Relaxed structures: AuSn with Fe on 2 of 10 Au sites

The cell and atoms relaxed within their starting symmetry. The learned potential PET-MAD chose the sites of any additives.

The crystal (Au8Fe2Sn10), relaxed in r2SCAN:
{"group": "P-1", "cell": {"a": 6.969, "b": 7.451, "c": 9.277, "alpha": 66.55, "beta": 88.55, "gamma": 89.91}, "sites": [["Au", "1a", 0, 0, 0], ["Au", "1e", 0.5, 0.5, 0], ["Au", "2i", 0.192, 0.6154, 0.7919], ["Au", "2i", 0.3126, 0.9035, 0.1943], ["Au", "2i", 0.3927, 0.2097, 0.5902], ["Fe", "2i", 0.1021, 0.3004, 0.398], ["Sn", "2i", 0.0368, 0.9935, 0.6841], ["Sn", "2i", 0.1516, 0.6064, 0.1096], ["Sn", "2i", 0.2281, 0.5875, 0.4922], ["Sn", "2i", 0.3393, 0.2242, 0.8926], ["Sn", "2i", 0.4427, 0.1863, 0.2996]]}
